Relaxed structures: Cd5OS4

Films of Cd5OS4 with (100) faces were cut to different thicknesses. Each has the bulk's composition, and bare surfaces. Indices refer to the conventional cell of the ordered crystal (I-4m2). The in-plane lattice was held at the bulk's, and all atoms relaxed.

The (100) surface of Cd5OS4 (I-4m2), 4.1 Å film, relaxed in HSE06 (doubtful: the cells may differ in a second way, such as a distortion that only some of them made, so their differences needn't come from the stated change):
20
Lattice="27.9197 0 0 0 4.0817 0 0 0 15.0254" pbc="T T F"
S 3.396 0.001 3.919
Cd 5.866 0.001 3.992
O 6.649 2.041 4.043
S 10.1 0.001 4.067
Cd 8.738 2.041 4.12
Cd 2.839 2.041 5.171
Cd 11.296 0.001 6.206
Cd 0.35 0.001 7.375
S 1.722 2.041 7.36
S 11.864 2.041 7.458
S 25.824 0.001 7.568
S 15.682 0.001 7.665
Cd 14.309 2.041 7.651
Cd 25.256 2.041 8.819
Cd 16.798 0.001 9.854
Cd 22.697 0.001 10.905
O 20.609 0.001 10.982
Cd 19.826 2.041 11.033
S 24.06 2.041 10.959
S 17.356 2.041 11.107

The (100) surface of Cd5OS4 (I-4m2), 4.1 Å film, relaxed in PBEsol (doubtful: the cells may differ in a second way, such as a distortion that only some of them made, so their differences needn't come from the stated change):
20
Lattice="27.5538 0 0 0 4.0514 0 0 0 15.0254" pbc="T T F"
S 3.323 0.001 4.186
S 9.977 0.001 4.297
Cd 5.768 0.001 4.417
O 6.54 2.026 4.5
Cd 8.626 2.026 4.461
Cd 2.806 2.026 5.461
Cd 11.135 0.001 6.441
S 25.49 0.001 7.334
S 15.515 0.001 7.369
Cd 0.37 0.001 7.493
Cd 14.146 2.026 7.533
S 1.738 2.026 7.657
S 11.713 2.026 7.691
Cd 24.912 2.026 8.585
Cd 16.583 0.001 9.564
O 20.317 0.001 10.526
Cd 22.403 0.001 10.564
Cd 19.545 2.026 10.609
S 23.753 2.026 10.728
S 17.1 2.026 10.839

The (100) surface of Cd5OS4 (I-4m2), 4.1 Å film, relaxed in r2SCAN (doubtful: the cells may differ in a second way, such as a distortion that only some of them made, so their differences needn't come from the stated change):
20
Lattice="27.6367 0 0 0 4.0926 0 0 0 15.0254" pbc="T T F"
S 3.307 0.001 4.09
Cd 5.773 0.001 4.312
S 9.968 0.001 4.286
O 6.522 2.047 4.407
Cd 8.617 2.047 4.42
Cd 2.82 2.047 5.371
Cd 11.186 0.001 6.416
S 15.606 0.001 7.419
S 25.6 0.001 7.372
Cd 0.419 0.001 7.478
Cd 14.237 2.047 7.548
S 1.788 2.047 7.607
S 11.782 2.047 7.653
Cd 25.005 2.047 8.609
Cd 16.638 0.001 9.654
O 20.341 0.001 10.618
Cd 22.436 0.001 10.605
Cd 19.592 2.047 10.713
S 23.786 2.047 10.74
S 17.125 2.047 10.935

The (100) surface of Cd5OS4 (I-4m2), 4.1 Å film, relaxed in r2SCAN+D3(BJ) (doubtful: the cells may differ in a second way, such as a distortion that only some of them made, so their differences needn't come from the stated change):
20
Lattice="27.3567 0 0 0 4.0831 0 0 0 15.0254" pbc="T T F"
S 3.234 0.001 4.136
S 9.88 0.001 4.431
Cd 5.689 0.001 4.452
O 6.434 2.042 4.577
Cd 8.528 2.042 4.581
Cd 2.777 2.042 5.433
Cd 11.075 0.001 6.573
S 25.36 0.001 7.215
S 15.489 0.001 7.328
Cd 0.443 0.001 7.496
Cd 14.121 2.042 7.53
S 1.81 2.042 7.698
S 11.681 2.042 7.81
Cd 24.753 2.042 8.453
Cd 16.455 0.001 9.592
O 20.113 0.001 10.448
Cd 22.206 0.001 10.444
Cd 19.368 2.042 10.573
S 23.559 2.042 10.594
S 16.913 2.042 10.889

The (100) surface of Cd5OS4 (I-4m2), 6.1 Å film, relaxed in HSE06 (doubtful: the cells may differ in a second way, such as a distortion that only some of them made, so their differences needn't come from the stated change):
30
Lattice="27.9197 0 0 0 4.0817 0 0 0 17.0508" pbc="T T F"
S 4.567 0.001 6.232
S 15.318 0.001 6.331
S 26.604 0.001 6.33
S 9.32 0.001 6.353
O 20.724 0.001 6.733
Cd 3.32 2.042 6.748
Cd 14.058 2.042 6.809
Cd 20.015 2.042 6.76
Cd 25.339 2.042 6.81
Cd 8.085 2.042 6.855
Cd 5.709 0.001 8.525
Cd 10.677 0.001 8.525
Cd 16.658 0.001 8.525
Cd 21.959 0.001 8.525
Cd 27.915 0.001 8.525
S 1.538 2.042 8.525
O 6.688 2.042 8.525
S 12.217 2.042 8.525
S 18.169 2.042 8.525
S 23.501 2.042 8.525
Cd 8.085 2.042 10.196
Cd 14.058 2.041 10.242
Cd 25.339 2.041 10.241
O 20.724 0.001 10.318
Cd 3.32 2.042 10.303
Cd 20.015 2.041 10.291
S 9.32 0.001 10.698
S 15.318 0.001 10.719
S 26.604 0 10.721
S 4.567 0.001 10.819

The (100) surface of Cd5OS4 (I-4m2), 6.1 Å film, relaxed in PBEsol (doubtful: the cells may differ in a second way, such as a distortion that only some of them made, so their differences needn't come from the stated change):
30
Lattice="27.5538 0 0 0 4.0514 0 0 0 17.0508" pbc="T T F"
S 4.541 0.001 6.215
S 9.198 0.001 6.341
S 15.113 0.001 6.324
S 26.282 4.051 6.328
O 20.466 0.001 6.714
Cd 3.318 2.026 6.795
Cd 19.749 2.027 6.806
Cd 7.982 2.026 6.889
Cd 13.873 2.026 6.859
Cd 25.038 2.025 6.86
Cd 5.585 0.001 8.525
Cd 10.492 0.001 8.525
Cd 16.388 0.001 8.525
Cd 21.672 0.001 8.525
Cd 27.545 0.001 8.525
S 1.522 2.026 8.525
O 6.559 2.026 8.525
S 12.019 2.026 8.525
S 17.887 2.026 8.525
S 23.185 2.026 8.525
Cd 7.982 2.026 10.162
Cd 13.873 2.027 10.192
Cd 19.749 2.026 10.245
Cd 25.038 2.028 10.19
O 20.466 0 10.337
Cd 3.318 2.026 10.256
S 9.198 0.001 10.71
S 15.113 0.001 10.727
S 26.282 0.002 10.722
S 4.541 0.001 10.835

The (100) surface of Cd5OS4 (I-4m2), 6.1 Å film, relaxed in r2SCAN (doubtful: the cells may differ in a second way, such as a distortion that only some of them made, so their differences needn't come from the stated change):
30
Lattice="27.6367 0 0 0 4.0926 0 0 0 17.0508" pbc="T T F"
S 4.575 0.001 6.195
S 9.191 0.001 6.337
S 15.16 0.001 6.32
S 26.357 0 6.325
O 20.513 0.001 6.704
Cd 3.346 2.047 6.753
Cd 7.96 2.047 6.847
Cd 13.912 2.047 6.828
Cd 19.824 2.047 6.754
Cd 25.103 2.046 6.832
Cd 0.017 0.001 8.525
Cd 5.638 0.001 8.525
Cd 10.518 0.001 8.525
Cd 16.475 0.001 8.525
Cd 21.709 0.001 8.525
S 1.558 2.047 8.525
O 6.569 2.047 8.525
S 12.053 2.047 8.525
S 17.979 2.047 8.525
S 23.243 2.047 8.525
Cd 7.96 2.047 10.203
Cd 13.912 2.047 10.223
Cd 25.103 2.048 10.219
O 20.513 0.001 10.347
Cd 3.346 2.047 10.298
Cd 19.824 2.047 10.297
S 9.191 0.001 10.714
S 15.16 0.001 10.731
S 26.357 0.002 10.726
S 4.575 0 10.855

The (100) surface of Cd5OS4 (I-4m2), 6.1 Å film, relaxed in r2SCAN+D3(BJ) (doubtful: the cells may differ in a second way, such as a distortion that only some of them made, so their differences needn't come from the stated change):
30
Lattice="27.3567 0 0 0 4.0831 0 0 0 17.0508" pbc="T T F"
S 4.555 0.001 6.176
S 9.09 0.001 6.328
S 15.017 0.001 6.312
S 26.103 0.001 6.318
O 20.312 0.001 6.68
Cd 3.325 2.042 6.743
Cd 19.623 2.042 6.729
Cd 7.855 2.042 6.835
Cd 13.767 2.042 6.825
Cd 24.847 2.042 6.831
Cd 0.021 0.001 8.525
Cd 5.566 0.001 8.525
Cd 10.39 0.001 8.525
Cd 16.308 0.001 8.525
Cd 21.463 0.001 8.525
S 1.558 2.042 8.525
O 6.483 2.042 8.525
S 11.922 2.042 8.525
S 17.81 2.042 8.525
S 22.998 2.042 8.525
Cd 7.855 2.042 10.215
Cd 13.767 2.042 10.226
Cd 24.847 2.042 10.22
Cd 3.325 2.042 10.308
Cd 19.623 2.042 10.322
O 20.312 0.001 10.371
S 9.09 0.001 10.723
S 15.017 0.001 10.739
S 26.103 0.001 10.733
S 4.555 0.001 10.874

The (100) surface of Cd5OS4 (I-4m2), 8.1 Å film, relaxed in HSE06 (doubtful: the cells may differ in a second way, such as a distortion that only some of them made, so their differences needn't come from the stated change):
40
Lattice="27.9197 0 0 0 4.0817 0 0 0 19.0762" pbc="T T F"
S 14.969 0.001 5.7
O 20.997 0.001 6.11
Cd 20.355 2.042 6.058
S 26.968 0.001 6.505
Cd 13.869 2.042 6.514
S 8.866 0.001 6.706
Cd 25.675 2.041 6.943
S 4.677 0.001 7.079
Cd 16.75 0.001 7.468
Cd 7.778 2.042 7.548
S 18.249 2.042 7.53
Cd 3.42 2.042 7.644
Cd 22.119 0.001 7.973
S 23.583 2.042 8.278
Cd 10.707 0.001 8.376
S 12.24 2.042 8.4
Cd 0.088 0.001 8.796
S 1.541 2.042 9.263
Cd 5.682 0.001 9.41
O 6.704 2.042 9.424
O 20.663 0.001 9.652
Cd 19.642 2.042 9.666
S 15.501 0.001 9.813
Cd 14.048 2.042 10.28
S 26.2 0.001 10.677
Cd 24.666 2.041 10.7
S 9.623 0.001 10.798
Cd 8.159 2.042 11.103
Cd 17.38 0.001 11.432
S 4.289 0.001 11.547
Cd 21.738 0.001 11.529
Cd 2.79 2.042 11.608
S 18.637 2.042 11.997
Cd 11.715 0.001 12.133
S 22.826 2.041 12.37
Cd 27.829 0.001 12.562
S 13.008 2.042 12.571
Cd 6.395 0.001 13.018
O 7.037 2.042 12.966
S 1.009 2.041 13.376

The (100) surface of Cd5OS4 (I-4m2), 8.1 Å film, relaxed in PBEsol (doubtful: the cells may differ in a second way, such as a distortion that only some of them made, so their differences needn't come from the stated change):
40
Lattice="27.5538 0 0 0 4.0514 0 0 0 19.0762" pbc="T T F"
S 14.76 0 5.494
O 20.909 0.001 6.088
Cd 20.247 2.027 6.073
Cd 13.701 2.026 6.367
S 8.558 0 6.675
S 26.736 0.002 6.743
S 4.551 0.002 7.249
Cd 16.545 0 7.232
Cd 25.449 2.028 7.195
S 18.029 2.026 7.324
Cd 7.541 2.025 7.614
Cd 3.337 2.028 7.91
Cd 21.912 0.001 8.013
Cd 10.495 0 8.199
S 12.02 2.025 8.181
S 23.324 2.027 8.43
Cd 0.069 0.002 9.077
S 15.283 0 9.522
O 20.319 0.001 9.549
O 6.542 2.027 9.528
Cd 19.308 2.027 9.504
Cd 5.531 0.001 9.572
S 1.506 2.028 9.554
Cd 13.846 2.026 9.999
S 9.547 0.001 10.646
S 25.797 0.002 10.895
Cd 24.271 2.028 10.877
Cd 8.135 2.027 11.063
Cd 17.114 0 11.166
Cd 21.318 0.002 11.462
S 4.252 0.001 11.752
Cd 2.768 2.027 11.845
S 18.328 2.025 11.827
Cd 11.672 0 11.881
S 12.959 2.026 12.333
S 22.335 2.028 12.401
Cd 27.478 0.002 12.709
Cd 6.47 0.001 13.003
O 7.132 2.027 12.988
S 0.983 2.027 13.582

The (100) surface of Cd5OS4 (I-4m2), 8.1 Å film, relaxed in r2SCAN (doubtful: the cells may differ in a second way, such as a distortion that only some of them made, so their differences needn't come from the stated change):
40
Lattice="27.6367 0 0 0 4.0926 0 0 0 19.0762" pbc="T T F"
S 14.794 0.002 5.676
O 20.815 0.001 6.085
Cd 20.201 2.047 6.052
S 26.722 0 6.502
Cd 13.731 2.048 6.533
S 8.737 0.002 6.686
Cd 25.442 2.046 6.981
S 4.669 0 7.066
Cd 16.579 0.002 7.439
Cd 7.644 2.048 7.531
S 18.068 2.048 7.495
Cd 3.428 2.046 7.675
Cd 21.88 0.001 7.986
S 23.331 2.047 8.288
Cd 10.567 0.002 8.364
S 12.096 2.048 8.413
Cd 0.099 0 8.803
S 1.542 2.046 9.287
Cd 5.609 0.001 9.432
O 6.594 2.047 9.43
O 20.412 0.001 9.647
Cd 19.428 2.047 9.644
S 15.36 0.002 9.789
Cd 13.917 2.048 10.273
S 25.914 0 10.663
Cd 24.385 2.046 10.712
S 9.513 0.001 10.788
Cd 8.062 2.047 11.09
Cd 17.247 0.002 11.401
Cd 21.463 0 11.545
S 4.249 0 11.581
Cd 2.761 2.047 11.637
S 18.488 2.048 12.01
Cd 11.624 0.002 12.095
S 22.555 2.046 12.39
Cd 27.549 0 12.543
S 12.904 2.048 12.575
Cd 6.383 0.001 13.024
O 6.997 2.047 12.992
S 0.976 2.046 13.4

The (100) surface of Cd5OS4 (I-4m2), 8.1 Å film, relaxed in r2SCAN+D3(BJ) (doubtful: the cells may differ in a second way, such as a distortion that only some of them made, so their differences needn't come from the stated change):
40
Lattice="27.3567 0 0 0 4.0831 0 0 0 19.0762" pbc="T T F"
S 14.638 0.001 5.681
Cd 20.011 2.042 6.044
O 20.618 0.001 6.075
S 26.467 0.001 6.485
Cd 13.582 2.042 6.55
S 8.651 0.001 6.668
S 4.641 0.001 7.038
Cd 25.188 2.042 6.978
Cd 16.411 0.001 7.448
Cd 7.549 2.042 7.507
S 17.893 2.042 7.503
Cd 3.402 2.042 7.657
Cd 21.641 0.001 7.998
S 23.087 2.042 8.29
Cd 10.448 0.001 8.371
S 11.968 2.042 8.438
Cd 0.103 0.001 8.79
S 1.536 2.042 9.282
Cd 5.54 0.001 9.419
O 6.514 2.042 9.412
O 20.193 0.001 9.664
Cd 19.219 2.042 9.658
S 15.215 0.001 9.794
Cd 13.781 2.042 10.287
S 25.647 0.001 10.638
Cd 24.126 2.042 10.705
S 9.408 0.001 10.786
Cd 7.963 2.042 11.078
Cd 17.08 0.001 11.419
S 4.214 0.001 11.573
Cd 21.227 0.001 11.569
Cd 2.733 2.042 11.628
S 18.319 2.042 12.038
Cd 11.51 0.001 12.098
S 22.33 2.042 12.408
Cd 27.261 0.001 12.526
S 12.789 2.042 12.592
Cd 6.332 0.001 13.032
O 6.939 2.042 13.001
S 0.96 2.042 13.395
